Relaxed surfaces of NaTaTe2 (P63/mmc)

Miller indices refer to the conventional cell with roughly a = 3.7 Å, c = 16.2 Å. A slab's termination, or an adsorbate's site, needn't be the most stable one. Unless it was free, the lattice is the bulk crystal's, which may come from another functional.

A (10-11) slab (16 Na, 16 Ta and 32 Te atoms), relaxed in r2SCAN+rVV10 with the first 26 atoms held:
64
Lattice="7.5558 0 0 1.889 16.3844 0 0 0 27.7235" pbc="T T F"
Te 3.778 9.64 11.641
Te 7.556 9.64 11.641
Te 3.778 1.339 12.175
Te 7.556 1.339 12.175
Na 1.889 7.212 12.259
Na 5.667 7.212 12.259
Te 3.778 13.086 12.343
Te 7.556 13.086 12.343
Te 3.778 4.785 12.877
Te 7.556 4.785 12.877
Ta 1.889 11.145 13.06
Ta 5.667 11.145 13.06
Na 1.889 15.078 13.862
Na 5.667 15.078 13.862
Ta 3.778 2.626 14.663
Ta 7.556 2.626 14.663
Te 1.889 8.986 14.846
Te 5.667 8.986 14.846
Te 1.889 0.685 15.381
Te 5.667 0.685 15.381
Na 3.778 6.559 15.465
Na 7.556 6.559 15.465
Te 1.889 12.432 15.549
Te 5.667 12.432 15.549
Te 1.889 4.131 16.083
Te 5.667 4.131 16.083
Na 9.343 15.994 7.143
Te 2.133 1.729 7.637
Te 5.687 10.337 8.332
Te 1.903 10.346 8.368
Na 3.851 7.982 8.827
Na 7.527 7.978 8.836
Te 5.803 1.644 8.884
Te 5.675 13.734 9.043
Ta 0.443 3.305 9.135
Te 1.932 13.733 9.115
Te 5.724 5.157 9.303
Ta 3.539 3.251 9.536
Te 1.928 5.53 9.582
Ta 3.823 11.781 9.877
Ta 7.549 11.79 9.873
Na 3.849 16.026 10.16
Na 7.544 15.585 10.604
Ta 5.806 3.242 11.409
Ta 1.749 3.321 11.508
Ta 3.918 10.45 16.216
Ta 7.416 10.529 16.314
Na 7.568 14.57 17.119
Na 3.707 14.13 17.563
Ta 1.844 1.99 17.847
Ta 5.673 1.981 17.85
Te 3.739 8.241 18.142
Ta 2.127 10.52 18.187
Te 7.499 8.614 18.42
Te 3.735 0.038 18.608
Ta 5.223 10.466 18.589
Te 7.548 0.037 18.68
Te 7.42 12.127 18.84
Na 1.816 5.789 18.896
Na 5.696 5.793 18.887
Te 3.764 3.426 19.356
Te 7.535 3.434 19.391
Te 3.534 12.042 20.086
Na 5.769 14.161 20.58
